Relaxed structures from a DFT study of F on Ge's site in GeSi3 (P-4m2)

They can include metastable forms and reference structures, such as a clean host or a free molecule. Learned potentials proposed many of the starting structures, and made any amorphous part.

A periodic cell (1 F, 11 Ge and 36 Si atoms, atomic moments summing to 0.4 μB), relaxed in r2SCAN:
48
Lattice="-3.8855 -7.7711 -5.4926 3.8855 -7.7711 5.4926 -7.7711 3.8855 5.4926" pbc="T T T"
Si -3.924 -6.168 -3.97
Si -1.985 -9.696 -2.669
Si -5.85 -5.873 -2.676
Si -1.963 -5.858 -2.684
Si -1.961 -11.699 -1.378
Si -5.863 -3.901 -1.358
Si -1.988 -3.878 -1.353
Si -5.897 -7.784 -1.31
Si -1.921 -7.771 -1.327
Ge -3.896 -7.76 0.021
Ge -7.814 -3.908 0.048
Ge -0.037 -11.91 0.052
Ge 0.001 -7.788 0.076
Ge -3.929 -3.892 0.066
Ge -0.054 -3.668 0.057
Si -0.002 -9.832 1.421
Si -3.856 -9.718 1.381
Si -0.015 -5.755 1.426
Si -7.812 -1.949 1.435
Si -7.829 -5.843 1.466
Si -3.92 -5.848 1.454
Si -3.925 -1.952 1.469
Si -0.057 -1.632 1.52
Si -5.794 -9.694 2.698
Si 1.931 -9.758 2.752
Si -1.943 -9.748 2.769
Si -5.876 -5.851 2.801
Si -1.957 -5.83 2.774
Si 1.915 -5.843 2.765
Si -5.884 -1.946 2.8
Si -1.986 -1.93 2.823
Si -5.702 -11.683 3.925
Si 1.806 -7.809 4.03
Si -5.867 -7.821 4.126
Si -1.951 -7.795 4.1
Si -5.858 -3.9 4.128
Si -1.962 -3.904 4.126
Si -5.882 0.013 4.138
Ge -3.903 -7.802 5.497
Ge -0.02 -7.818 5.52
Ge -3.907 -3.908 5.522
Ge -0.01 -3.914 5.515
Ge -3.952 -0.007 5.564
Si -3.894 -5.867 6.902
Si 0.035 -5.872 6.888
Si -3.911 -1.97 6.921
Si -1.904 -5.896 8.184
F -3.294 -3.946 10.149

A periodic cell (GeSi3), relaxed in HSE06:
{"group": "Cm", "cell": {"a": 7.771, "b": 7.771, "c": 6.728, "beta": 125.28}, "sites": [["Ge", "2a", 0.0003, 0.5, 0.0005], ["Ge", "2a", 0.0003, 0, 0.0007], ["Si", "2a", 0.3774, 0.5, 0.2552], ["Si", "2a", 0.3775, 0, 0.2551], ["Si", "4b", 0.0002, 0.25, 0.5004], ["Si", "4b", 0.3719, 0.2501, 0.7439]]}

A periodic cell (1 F, 11 Ge and 36 Si atoms, charge +1), relaxed in HSE06:
48
Lattice="-3.8855 -7.7711 -5.4926 3.8855 -7.7711 5.4926 -7.7711 3.8855 5.4926" pbc="T T T"
Si -3.905 -6.065 -3.991
Si -1.971 -9.688 -2.686
Si -5.839 -5.842 -2.694
Si -1.953 -5.834 -2.697
Si -1.933 -11.662 -1.36
Si -5.931 -3.885 -1.363
Si -5.877 -7.761 -1.342
Si -1.925 -7.757 -1.35
Si -2.006 -3.883 -1.337
Ge 0.013 -11.852 0.035
Ge -3.883 -11.658 0.011
Ge -3.892 -7.753 0.009
Ge 0.01 -7.771 0.048
Ge -7.936 -3.886 0.027
Ge -3.971 -3.88 0.048
Ge -0.041 -3.692 0.034
Si 0.004 -9.789 1.414
Si -3.844 -9.702 1.38
Si -7.832 -5.822 1.433
Si -3.911 -5.834 1.432
Si -0.01 -5.759 1.408
Si -7.81 -1.935 1.414
Si -3.902 -1.952 1.455
Si -0.036 -1.701 1.495
Si -5.803 -9.67 2.675
Si -1.93 -9.737 2.764
Si -5.87 -5.833 2.762
Si -1.943 -5.812 2.756
Si -5.873 -1.939 2.769
Si -1.965 -1.919 2.806
Si -5.88 -11.661 3.904
Si 1.827 -7.784 3.912
Si -5.828 -7.792 4.091
Si -1.879 -7.776 4.071
Si -5.848 -3.891 4.099
Si -1.942 -3.889 4.11
Si -5.881 0.012 4.106
Ge -3.856 -7.801 5.466
Ge 0.074 -7.787 5.547
Ge -3.898 -3.893 5.489
Ge -3.944 0.025 5.517
Si -3.877 -5.862 6.846
Si 0.038 -5.82 6.896
Si -3.883 -1.938 6.86
Si -5.797 -5.917 8.213
Si -1.934 -5.888 8.174
Si -5.809 -1.875 8.208
F -3.654 -3.86 9.861

A periodic cell (1 F, 11 Ge and 36 Si atoms, net moment 1 μB), relaxed in HSE06:
48
Lattice="-3.8855 -7.7711 -5.4926 3.8855 -7.7711 5.4926 -7.7711 3.8855 5.4926" pbc="T T T"
Si -3.82 -6.225 -3.978
Si -5.773 -5.887 -2.686
Si -1.891 -5.863 -2.669
Si -1.905 -9.704 -2.65
Si -1.926 -11.714 -1.364
Si -5.771 -3.917 -1.358
Si -1.929 -3.87 -1.356
Si -5.831 -7.785 -1.304
Si -1.878 -7.78 -1.314
Ge 0.011 -11.955 0.039
Ge 0.007 -3.637 0.041
Ge -3.851 -11.684 0.053
Ge -7.767 -7.777 0.088
Ge -3.849 -7.778 0.052
Ge 0.043 -7.795 0.078
Ge -7.705 -3.91 0.064
Ge -3.852 -3.9 0.073
Si -0.019 -9.872 1.373
Si -3.859 -9.732 1.435
Si -0.017 -5.729 1.379
Si -3.868 -5.852 1.467
Si -7.752 -5.838 1.479
Si -7.731 -1.959 1.453
Si -3.843 -1.953 1.468
Si 0.061 -1.595 1.516
Si 1.9 -5.797 2.7
Si -1.915 -9.757 2.779
Si -5.797 -9.743 2.78
Si -5.813 -5.861 2.822
Si -1.912 -5.83 2.785
Si -5.802 -1.943 2.813
Si -1.891 -1.92 2.813
Si 1.799 -7.811 3.903
Si -5.688 -11.677 4.089
Si -5.804 -7.83 4.145
Si -1.884 -7.799 4.107
Si -5.802 -3.901 4.14
Si -1.897 -3.896 4.129
Si -5.812 0.015 4.152
Ge -3.833 -7.805 5.52
Ge 0.053 -7.801 5.535
Ge -3.849 -3.906 5.528
Si -3.847 -5.862 6.915
Si 0.055 -5.858 6.937
Si -3.871 -1.971 6.936
Si -5.863 -5.921 8.167
Si -1.896 -5.844 8.27
F -4.486 -3.967 10.119

A periodic cell (1 F, 11 Ge and 36 Si atoms, charge -1, net moment 2 μB), relaxed in HSE06:
48
Lattice="-3.8855 -7.7711 -5.4926 3.8855 -7.7711 5.4926 -7.7711 3.8855 5.4926" pbc="T T T"
F -3.936 -7.153 -4.615
Si -5.892 -5.758 -2.679
Si -1.934 -11.702 -1.432
Si -5.823 -7.764 -1.423
Si -1.935 -7.787 -1.429
Si -1.946 -3.839 -1.379
Si -5.937 -3.836 -1.345
Ge -7.982 -3.885 -0.054
Ge -3.876 -7.781 -0.014
Ge -3.92 -3.876 -0.001
Si -7.797 -5.834 1.344
Si 0.012 -9.765 1.373
Si -3.889 -9.726 1.387
Si 0.032 -5.862 1.378
Si -3.88 -5.835 1.38
Si -7.801 -1.951 1.353
Si 0.005 -2.045 1.416
Si -3.87 -1.924 1.365
Si -0.004 -13.448 1.6
Si -5.847 -9.781 2.71
Si -1.935 -9.716 2.729
Si -9.713 -5.861 2.728
Si -5.847 -5.858 2.703
Si -1.921 -5.83 2.72
Si -5.839 -1.959 2.688
Si -1.938 -1.945 2.725
Si -9.66 -1.891 2.808
Si -6.133 -11.716 4.046
Si -5.816 -7.822 4.03
Si -5.828 -3.908 4.041
Si -5.837 -0.008 4.017
Si -1.848 -7.775 4.066
Si 2.256 -7.833 4.074
Si -1.938 -3.888 4.071
Ge -3.85 -7.798 5.419
Ge 0.189 -7.787 5.402
Ge -3.903 -0.018 5.447
Ge -7.755 -7.826 5.458
Ge -7.762 -3.923 5.474
Ge -3.893 -3.917 5.465
Ge 0.013 -3.896 5.475
Ge -7.754 -0.022 5.465
Si -3.889 -5.885 6.834
Si 0.016 -5.861 6.842
Si -3.892 -1.954 6.844
Si -5.814 -5.835 8.199
Si -1.942 -5.835 8.171
Si -5.803 -2.008 8.232

A periodic cell (1 F, 11 Ge and 36 Si atoms, charge -2, net moment 1 μB), relaxed in HSE06:
48
Lattice="-3.8855 -7.7711 -5.4926 3.8855 -7.7711 5.4926 -7.7711 3.8855 5.4926" pbc="T T T"
Si -2.054 -9.771 -2.813
Si -5.888 -5.769 -2.676
Si -1.9 -5.779 -2.659
Si -1.93 -11.691 -1.44
Si -5.829 -7.801 -1.449
Si -1.942 -7.826 -1.447
Si -5.951 -3.852 -1.324
Si -1.919 -3.858 -1.334
Ge -8.037 -3.909 -0.062
Ge -3.885 -7.791 -0.026
Ge -3.918 -3.881 0.022
Ge 0.018 -3.895 0.073
F 0.009 -14.687 0.72
Si -0.043 -1.832 1.225
Si -3.884 -9.73 1.388
Si 0.031 -9.729 1.41
Si -7.853 -5.853 1.357
Si -3.881 -5.855 1.389
Si 0.047 -5.879 1.403
Si -7.82 -1.977 1.362
Si -3.852 -1.927 1.393
Si 0.006 -13.339 1.611
Si -5.852 -9.786 2.699
Si -1.934 -9.729 2.746
Si -5.868 -5.858 2.69
Si -1.913 -5.845 2.741
Si -5.844 -1.971 2.691
Si -1.877 -1.993 2.701
Si -6.215 -11.737 4.009
Si -5.827 -7.82 4.023
Si -5.837 -3.92 4.05
Si -5.887 -0.023 4.032
Si 2.442 -7.88 4.125
Si -1.827 -7.792 4.088
Si -1.939 -3.894 4.088
Ge -3.854 -7.828 5.416
Ge 0.26 -7.816 5.39
Ge -3.918 -0.018 5.419
Ge -7.755 -7.743 5.472
Ge -7.774 -3.914 5.486
Ge -3.897 -3.929 5.478
Ge 0.023 -3.917 5.487
Si -3.9 -5.915 6.825
Si 0.022 -5.894 6.842
Si -3.898 -1.942 6.834
Si -5.786 -5.855 8.239
Si -1.951 -5.864 8.159
Si -5.775 -2.038 8.268

A periodic cell (1 F, 11 Ge and 36 Si atoms, charge -3), relaxed in HSE06:
48
Lattice="-3.8855 -7.7711 -5.4926 3.8855 -7.7711 5.4926 -7.7711 3.8855 5.4926" pbc="T T T"
F -3.859 -7.094 -4.496
Si -2.05 -9.766 -2.844
Si -5.901 -5.74 -2.679
Si -1.971 -11.698 -1.487
Si -5.823 -7.785 -1.46
Si -1.935 -7.812 -1.483
Si -1.885 -3.816 -1.358
Si -5.903 -3.829 -1.321
Ge -7.95 -3.893 -0.074
Ge -3.866 -7.784 -0.049
Ge -3.869 -3.873 0
Si -0.026 -1.862 1.169
Si -7.829 -5.844 1.347
Si 0.018 -9.796 1.374
Si -3.888 -9.714 1.376
Si 0.033 -5.903 1.369
Si -3.879 -5.847 1.371
Si -7.799 -1.967 1.364
Si -3.85 -1.92 1.372
Si 0.009 -13.367 1.628
Si -5.82 -9.817 2.724
Si -1.936 -9.715 2.732
Si -5.86 -5.861 2.691
Si -1.921 -5.834 2.723
Si -5.825 -1.961 2.694
Si -1.863 -1.969 2.668
Si 1.943 -5.953 2.772
Si -9.652 -1.853 2.827
Si -5.841 -7.832 4.018
Si -5.831 -3.918 4.046
Si -5.85 -0.007 4.022
Si -6.148 -11.718 4.113
Si -1.891 -7.774 4.086
Si -1.943 -3.872 4.065
Si 2.324 -7.862 4.198
Ge -7.794 -7.822 5.424
Ge -3.896 -7.804 5.441
Ge 0.163 -7.806 5.36
Ge -3.898 -0.035 5.438
Ge -7.781 -3.957 5.468
Ge -3.89 -3.921 5.483
Ge 0.009 -3.904 5.476
Ge -7.733 -0.045 5.533
Si -0.002 -5.89 6.831
Si -3.901 -5.889 6.862
Si -3.896 -1.958 6.876
Si -5.827 -5.799 8.238
Si -1.931 -5.809 8.195

A periodic cell (GeSi3), relaxed in DD-RSH-CAM:
{"group": "Cm", "cell": {"a": 7.771, "b": 7.771, "c": 6.728, "beta": 125.28}, "sites": [["Ge", "2a", 0.0003, 0.5, 0.0005], ["Ge", "2a", 0.0003, 0, 0.0007], ["Si", "2a", 0.3774, 0.5, 0.2552], ["Si", "2a", 0.3775, 0, 0.2551], ["Si", "4b", 0.0002, 0.25, 0.5004], ["Si", "4b", 0.3719, 0.2501, 0.7439]]}

A periodic cell (1 F, 11 Ge and 36 Si atoms, charge +1), relaxed in DD-RSH-CAM:
48
Lattice="-3.8855 -7.7711 -5.4926 3.8855 -7.7711 5.4926 -7.7711 3.8855 5.4926" pbc="T T T"
Si -3.906 -6.086 -3.994
Si -1.973 -9.683 -2.688
Si -5.836 -5.844 -2.691
Si -1.954 -5.833 -2.698
Si -1.93 -11.658 -1.365
Si -5.939 -3.885 -1.365
Si -5.884 -7.761 -1.341
Si -1.924 -7.756 -1.35
Si -2.012 -3.881 -1.341
Ge 0.02 -11.861 0.035
Ge -3.878 -11.661 0.012
Ge -3.895 -7.75 0.011
Ge -7.955 -3.888 0.018
Ge -0.043 -3.677 0.035
Ge 0.014 -7.771 0.05
Ge -3.978 -3.877 0.051
Si 0.006 -9.793 1.423
Si -3.841 -9.704 1.384
Si -7.835 -5.82 1.433
Si -3.913 -5.832 1.439
Si -0.005 -5.752 1.416
Si -7.812 -1.939 1.414
Si -3.906 -1.95 1.465
Si -0.038 -1.667 1.491
Si -5.803 -9.676 2.675
Si -1.929 -9.738 2.766
Si -5.876 -5.832 2.762
Si -1.941 -5.809 2.755
Si -5.88 -1.94 2.77
Si -1.965 -1.914 2.806
Si -5.918 -11.665 3.908
Si 1.834 -7.784 3.919
Si -5.825 -7.794 4.08
Si -1.879 -7.774 4.064
Si -5.847 -3.891 4.094
Si -1.934 -3.886 4.104
Si -5.888 0.015 4.096
Ge -3.857 -7.802 5.465
Ge 0.073 -7.789 5.549
Ge -3.895 -3.891 5.484
Ge -3.954 0.025 5.516
Si -3.87 -5.862 6.847
Si 0.044 -5.822 6.9
Si -3.88 -1.937 6.861
Si -5.789 -5.915 8.213
Si -1.927 -5.885 8.17
Si -5.801 -1.874 8.212
F -3.61 -3.9 9.864

A periodic cell (1 F, 11 Ge and 36 Si atoms, net moment 1 μB), relaxed in DD-RSH-CAM:
48
Lattice="-3.8855 -7.7711 -5.4926 3.8855 -7.7711 5.4926 -7.7711 3.8855 5.4926" pbc="T T T"
Si -3.82 -6.232 -3.978
Si -5.773 -5.89 -2.684
Si -1.889 -5.866 -2.67
Si -1.905 -9.706 -2.65
Si -1.925 -11.717 -1.37
Si -5.773 -3.917 -1.363
Si -1.931 -3.869 -1.363
Si -5.834 -7.788 -1.303
Si -1.879 -7.783 -1.316
Ge 0.014 -11.959 0.039
Ge 0.006 -3.632 0.04
Ge -3.849 -11.686 0.053
Ge -7.77 -7.778 0.09
Ge -3.851 -7.78 0.055
Ge 0.046 -7.795 0.073
Ge -7.711 -3.913 0.065
Ge -3.854 -3.898 0.074
Si -0.016 -9.872 1.38
Si -3.86 -9.736 1.44
Si -0.018 -5.728 1.383
Si -3.87 -5.851 1.471
Si -7.753 -5.84 1.485
Si -7.729 -1.959 1.454
Si -3.844 -1.95 1.473
Si 0.064 -1.583 1.514
Si 1.897 -5.801 2.7
Si -1.915 -9.757 2.779
Si -5.801 -9.744 2.78
Si -5.815 -5.86 2.823
Si -1.912 -5.83 2.784
Si -5.803 -1.944 2.814
Si -1.889 -1.918 2.81
Si 1.823 -7.808 3.916
Si -5.695 -11.679 4.087
Si -5.802 -7.83 4.14
Si -1.88 -7.798 4.102
Si -5.798 -3.902 4.137
Si -1.892 -3.895 4.122
Si -5.813 0.012 4.148
F 3.249 -7.827 4.628
Ge -3.831 -7.807 5.517
Ge 0.059 -7.803 5.531
Ge -3.843 -3.905 5.527
Si -3.844 -5.863 6.917
Si 0.058 -5.86 6.939
Si -3.874 -1.973 6.939
Si -5.859 -5.915 8.17
Si -1.893 -5.847 8.269

A periodic cell (1 F, 11 Ge and 36 Si atoms, charge -1, net moment 2 μB), relaxed in DD-RSH-CAM:
48
Lattice="-3.8855 -7.7711 -5.4926 3.8855 -7.7711 5.4926 -7.7711 3.8855 5.4926" pbc="T T T"
F -3.93 -7.144 -4.596
Si -5.892 -5.751 -2.677
Si -1.934 -11.702 -1.442
Si -5.827 -7.763 -1.434
Si -1.936 -7.792 -1.436
Si -1.95 -3.839 -1.383
Si -5.944 -3.828 -1.343
Ge -7.998 -3.89 -0.053
Ge -3.866 -11.666 -0.013
Ge -3.88 -7.781 -0.017
Ge -3.923 -3.88 0.004
Si 0.015 -9.77 1.384
Si -3.894 -9.724 1.395
Si 0.034 -5.864 1.386
Si -7.8 -5.837 1.351
Si -3.877 -5.839 1.388
Si -7.804 -1.957 1.361
Si -0.002 -2.012 1.387
Si -3.871 -1.923 1.369
Si -0.004 -13.459 1.596
Si -5.851 -9.787 2.717
Si -1.937 -9.714 2.728
Si -9.727 -5.861 2.716
Si -5.847 -5.858 2.699
Si -1.917 -5.826 2.722
Si -5.839 -1.964 2.685
Si -1.934 -1.942 2.716
Si -9.663 -1.891 2.808
Si -5.815 -7.822 4.021
Si -5.824 -3.911 4.037
Si -5.847 -0.011 4.004
Si -6.161 -11.72 4.059
Si -1.839 -7.773 4.061
Si 2.286 -7.839 4.087
Si -1.928 -3.882 4.065
Ge -3.846 -7.806 5.418
Ge 0.204 -7.787 5.399
Ge -3.911 -0.015 5.439
Ge -7.751 -7.831 5.455
Ge -7.76 -3.927 5.474
Ge -3.886 -3.913 5.466
Ge -7.756 -0.018 5.467
Si -3.886 -5.888 6.834
Si 0.017 -5.862 6.849
Si -3.892 -1.948 6.848
Si -5.806 -5.833 8.203
Si -1.944 -5.83 8.175
Si -5.799 -2.015 8.239

A periodic cell (1 F, 11 Ge and 36 Si atoms, charge -2, net moment 1 μB), relaxed in DD-RSH-CAM:
48
Lattice="-3.8855 -7.7711 -5.4926 3.8855 -7.7711 5.4926 -7.7711 3.8855 5.4926" pbc="T T T"
F -3.875 -6.917 -4.768
Si -2.052 -9.768 -2.822
Si -5.882 -5.77 -2.674
Si -1.9 -5.781 -2.659
Si -5.818 -7.8 -1.45
Si -1.935 -11.684 -1.444
Si -1.944 -7.829 -1.448
Si -1.923 -3.859 -1.334
Si -5.969 -3.85 -1.329
Ge -8.062 -3.912 -0.065
Ge -3.882 -7.791 -0.011
Ge -3.93 -3.885 0.016
Ge 0.021 -3.884 0.078
Si -0.031 -1.795 1.206
Si -3.893 -9.735 1.402
Si 0.031 -9.728 1.418
Si -7.848 -5.856 1.356
Si 0.052 -5.873 1.413
Si -3.88 -5.848 1.4
Si -7.825 -1.978 1.361
Si -3.853 -1.935 1.396
Si 0.009 -13.351 1.606
Si -5.865 -9.794 2.706
Si -1.937 -9.725 2.745
Si -5.869 -5.866 2.692
Si -1.911 -5.85 2.743
Si -5.849 -1.968 2.683
Si -1.868 -1.979 2.688
Si -6.251 -11.748 4.02
Si -5.819 -7.827 4.02
Si -5.839 -3.92 4.035
Si -5.886 -0.03 4.03
Si 2.446 -7.878 4.124
Si -1.807 -7.793 4.089
Si -1.935 -3.888 4.069
Ge -3.841 -7.828 5.415
Ge 0.281 -7.814 5.399
Ge -3.911 -0.025 5.418
Ge -7.75 -7.743 5.468
Ge -7.773 -3.908 5.486
Ge -3.897 -3.935 5.464
Ge 0.017 -3.914 5.488
Si -3.898 -5.915 6.828
Si -3.904 -1.954 6.832
Si 0.022 -5.886 6.854
Si -5.785 -5.856 8.241
Si -1.954 -5.87 8.166
Si -5.772 -2.038 8.278

A periodic cell (1 F, 11 Ge and 36 Si atoms, charge -3), relaxed in DD-RSH-CAM:
48
Lattice="-3.8855 -7.7711 -5.4926 3.8855 -7.7711 5.4926 -7.7711 3.8855 5.4926" pbc="T T T"
F -3.856 -7.087 -4.505
Si -2.054 -9.756 -2.86
Si -5.898 -5.74 -2.678
Si -1.975 -11.684 -1.497
Si -5.815 -7.783 -1.461
Si -1.941 -7.813 -1.486
Si -1.891 -3.819 -1.358
Si -5.915 -3.824 -1.328
Ge -7.974 -3.899 -0.083
Ge -3.866 -7.788 -0.033
Ge -3.88 -3.876 0.001
Si -0.03 -1.838 1.151
Si -7.826 -5.847 1.346
Si 0.023 -9.802 1.386
Si -3.898 -9.723 1.39
Si 0.042 -5.907 1.381
Si -3.876 -5.845 1.382
Si -7.805 -1.97 1.358
Si -3.856 -1.921 1.375
Si 0.011 -13.38 1.62
Si -5.834 -9.822 2.733
Si -1.938 -9.71 2.729
Si -5.859 -5.86 2.692
Si -1.915 -5.832 2.726
Si -5.834 -1.959 2.686
Si -1.862 -1.955 2.656
Si 1.946 -5.956 2.793
Si -9.65 -1.854 2.823
Si -5.834 -7.831 4.012
Si -5.833 -3.913 4.038
Si -1.94 -3.86 4.049
Si -5.85 -0.014 4.021
Si -6.188 -11.727 4.119
Si -1.871 -7.772 4.084
Si 2.359 -7.867 4.212
Ge -7.791 -7.823 5.417
Ge -3.883 -7.802 5.437
Ge 0.189 -7.801 5.361
Ge -3.893 -0.041 5.439
Ge -7.784 -3.96 5.468
Ge -3.887 -3.927 5.474
Ge 0.008 -3.906 5.475
Ge -7.732 -0.044 5.536
Si -0.002 -5.886 6.841
Si -3.897 -5.891 6.867
Si -3.904 -1.967 6.879
Si -5.819 -5.802 8.246
Si -1.933 -5.813 8.204

A periodic cell (1 F, 11 Ge and 36 Si atoms, charge -1), relaxed in DD-RSH-CAM:
48
Lattice="-3.8855 -7.7711 -5.4926 3.8855 -7.7711 5.4926 -7.7711 3.8855 5.4926" pbc="T T T"
Si -2.083 -9.741 -2.838
Si -5.888 -5.767 -2.663
Si -1.929 -5.793 -2.667
Si -1.909 -11.665 -1.432
Si -5.835 -7.796 -1.442
Si -1.95 -7.823 -1.433
Si -6.016 -3.851 -1.328
Si -1.944 -3.894 -1.32
Ge -3.847 -11.691 0.001
Ge -3.897 -7.79 -0.011
Ge -8.143 -3.905 -0.049
Ge -3.97 -3.881 0.027
Ge 0.009 -3.916 0.099
F -0.05 -14.65 0.674
Si -0.112 -1.81 1.188
Si -3.867 -9.736 1.395
Si -7.876 -5.853 1.35
Si -3.881 -5.851 1.401
Si -7.852 -1.973 1.363
Si -3.871 -1.935 1.41
Si 0.067 -9.694 1.46
Si 0.089 -5.895 1.471
Si -0.017 -13.343 1.59
Si -5.866 -9.759 2.664
Si -5.879 -5.857 2.678
Si -5.874 -1.974 2.681
Si -1.907 -1.987 2.718
Si -1.92 -9.732 2.753
Si -1.901 -5.858 2.751
Si -6.326 -11.729 3.927
Si -5.803 -7.815 4.008
Si -5.844 -3.921 4.033
Si -5.92 -0.036 4.027
Si -1.758 -7.802 4.086
Si -1.914 -3.905 4.081
Si 2.648 -7.929 4.159
Ge -3.813 -7.847 5.392
Ge 0.358 -7.816 5.433
Ge -3.895 -3.929 5.446
Ge -3.941 -0.007 5.398
Ge -7.718 -7.705 5.485
Ge -7.764 -3.895 5.497
Si -3.891 -5.925 6.781
Si -3.894 -1.937 6.796
Si 0.034 -5.88 6.867
Si -1.981 -5.897 8.136
Si -5.714 -5.882 8.265
Si -5.686 -2.046 8.321

A periodic cell (1 F, 11 Ge and 36 Si atoms, charge -1), relaxed in HSE06:
48
Lattice="-3.8855 -7.7711 -5.4926 3.8855 -7.7711 5.4926 -7.7711 3.8855 5.4926" pbc="T T T"
Si -2.073 -9.741 -2.831
Si -5.888 -5.767 -2.66
Si -1.926 -5.793 -2.665
Si -1.915 -11.667 -1.423
Si -5.829 -7.797 -1.436
Si -1.95 -7.82 -1.426
Si -1.94 -3.894 -1.318
Si -6.012 -3.847 -1.329
Ge -3.893 -7.786 -0.006
Ge -8.134 -3.909 -0.048
Ge -3.967 -3.882 0.02
Ge 0.009 -3.921 0.096
F -0.049 -14.648 0.675
Si -0.107 -1.828 1.199
Si -3.869 -9.737 1.388
Si -7.871 -5.854 1.35
Si -3.881 -5.846 1.399
Si -7.854 -1.971 1.353
Si -3.876 -1.942 1.406
Si 0.068 -9.692 1.452
Si 0.086 -5.898 1.461
Si -0.015 -13.334 1.595
Si -5.871 -9.752 2.657
Si -1.92 -9.728 2.748
Si -5.876 -5.859 2.685
Si -1.901 -5.861 2.75
Si -5.879 -1.974 2.681
Si -1.912 -1.988 2.719
Si -6.319 -11.724 3.921
Si -5.809 -7.817 4.021
Si -5.846 -3.919 4.039
Si -5.914 -0.039 4.036
Si 2.641 -7.926 4.145
Si -1.76 -7.803 4.091
Si -1.922 -3.907 4.083
Ge -3.814 -7.842 5.39
Ge 0.351 -7.819 5.442
Ge -3.897 -3.933 5.445
Ge -3.934 -0.004 5.399
Ge -7.727 -7.703 5.488
Ge -7.765 -3.899 5.497
Ge 0.029 -3.92 5.491
Si -3.885 -5.927 6.779
Si -3.897 -1.937 6.785
Si 0.036 -5.876 6.865
Si -1.977 -5.9 8.14
Si -5.713 -5.884 8.259
Si -5.688 -2.038 8.311

A periodic cell (1 F, 11 Ge and 36 Si atoms, net moment 1 μB), relaxed in HSE06:
48
Lattice="-3.8855 -7.7711 -5.4926 3.8855 -7.7711 5.4926 -7.7711 3.8855 5.4926" pbc="T T T"
Si -3.925 -6.203 -3.963
Si -1.982 -9.691 -2.666
Si -5.854 -5.879 -2.674
Si -1.962 -5.862 -2.682
Si -1.963 -11.701 -1.378
Si -5.859 -3.904 -1.361
Si -1.99 -3.877 -1.352
Si -5.901 -7.785 -1.304
Si -1.92 -7.771 -1.32
Ge -3.898 -7.759 0.022
Ge -7.809 -3.907 0.046
Ge -0.041 -11.931 0.054
Ge 0.001 -7.788 0.083
Ge -3.93 -3.891 0.068
Ge -0.056 -3.648 0.059
Si -0.001 -9.841 1.417
Si -3.853 -9.717 1.379
Si -0.016 -5.745 1.422
Si -7.812 -1.948 1.431
Si -7.829 -5.84 1.464
Si -3.922 -5.847 1.455
Si -3.927 -1.95 1.47
Si -0.056 -1.596 1.526
Si 1.931 -9.761 2.749
Si -5.792 -9.693 2.695
Si -1.941 -9.749 2.768
Si -5.879 -5.852 2.804
Si -1.957 -5.829 2.773
Si 1.912 -5.843 2.764
Si -5.887 -1.945 2.803
Si -1.988 -1.925 2.826
Si -5.695 -11.684 3.921
Si 1.802 -7.812 4.029
Si -5.871 -7.825 4.127
Si -1.953 -7.794 4.097
Si -5.86 -3.9 4.131
Si -1.961 -3.902 4.125
Si -5.883 0.016 4.14
Ge -3.905 -7.801 5.495
Ge -0.025 -7.82 5.52
Ge -3.907 -3.907 5.52
Ge -0.011 -3.913 5.515
Ge -3.955 -0.008 5.569
Si -3.893 -5.866 6.898
Si 0.037 -5.873 6.883
Si -3.912 -1.97 6.921
Si -1.902 -5.898 8.181
F -3.276 -3.942 10.146

A periodic cell (1 F, 11 Ge and 36 Si atoms, net moment 1 μB), relaxed in DD-RSH-CAM:
48
Lattice="-3.8855 -7.7711 -5.4926 3.8855 -7.7711 5.4926 -7.7711 3.8855 5.4926" pbc="T T T"
Si -3.928 -6.213 -3.971
Si -1.989 -9.69 -2.672
Si -5.85 -5.879 -2.675
Si -1.966 -5.862 -2.689
Si -1.958 -11.697 -1.385
Si -5.861 -3.903 -1.367
Si -1.991 -3.88 -1.357
Si -5.903 -7.785 -1.307
Si -1.918 -7.77 -1.328
Ge -3.896 -7.757 0.019
Ge -7.812 -3.908 0.043
Ge -0.04 -11.934 0.056
Ge 0.002 -7.788 0.083
Ge -3.931 -3.892 0.068
Ge -0.058 -3.645 0.059
Si 0.002 -9.841 1.421
Si -3.85 -9.716 1.38
Si -0.012 -5.745 1.426
Si -7.813 -1.949 1.432
Si -7.831 -5.839 1.468
Si -3.922 -5.848 1.459
Si -3.929 -1.951 1.475
Si -0.062 -1.585 1.516
Si -5.789 -9.694 2.692
Si 1.936 -9.759 2.752
Si -1.938 -9.747 2.767
Si -5.88 -5.853 2.804
Si -1.954 -5.829 2.771
Si 1.916 -5.846 2.769
Si -5.889 -1.947 2.804
Si -1.986 -1.925 2.822
Si -5.71 -11.681 3.926
Si 1.82 -7.812 4.042
Si -5.872 -7.826 4.122
Si -1.946 -7.793 4.093
Si -5.859 -3.901 4.128
Si -1.958 -3.902 4.118
Si -5.885 0.015 4.135
F -7.131 -11.694 4.655
Ge -3.903 -7.801 5.492
Ge -0.019 -7.818 5.524
Ge -3.904 -3.906 5.519
Ge -0.008 -3.912 5.511
Ge -3.958 -0.008 5.57
Si -3.892 -5.867 6.9
Si 0.037 -5.869 6.89
Si -3.911 -1.971 6.925
Si -1.903 -5.894 8.184
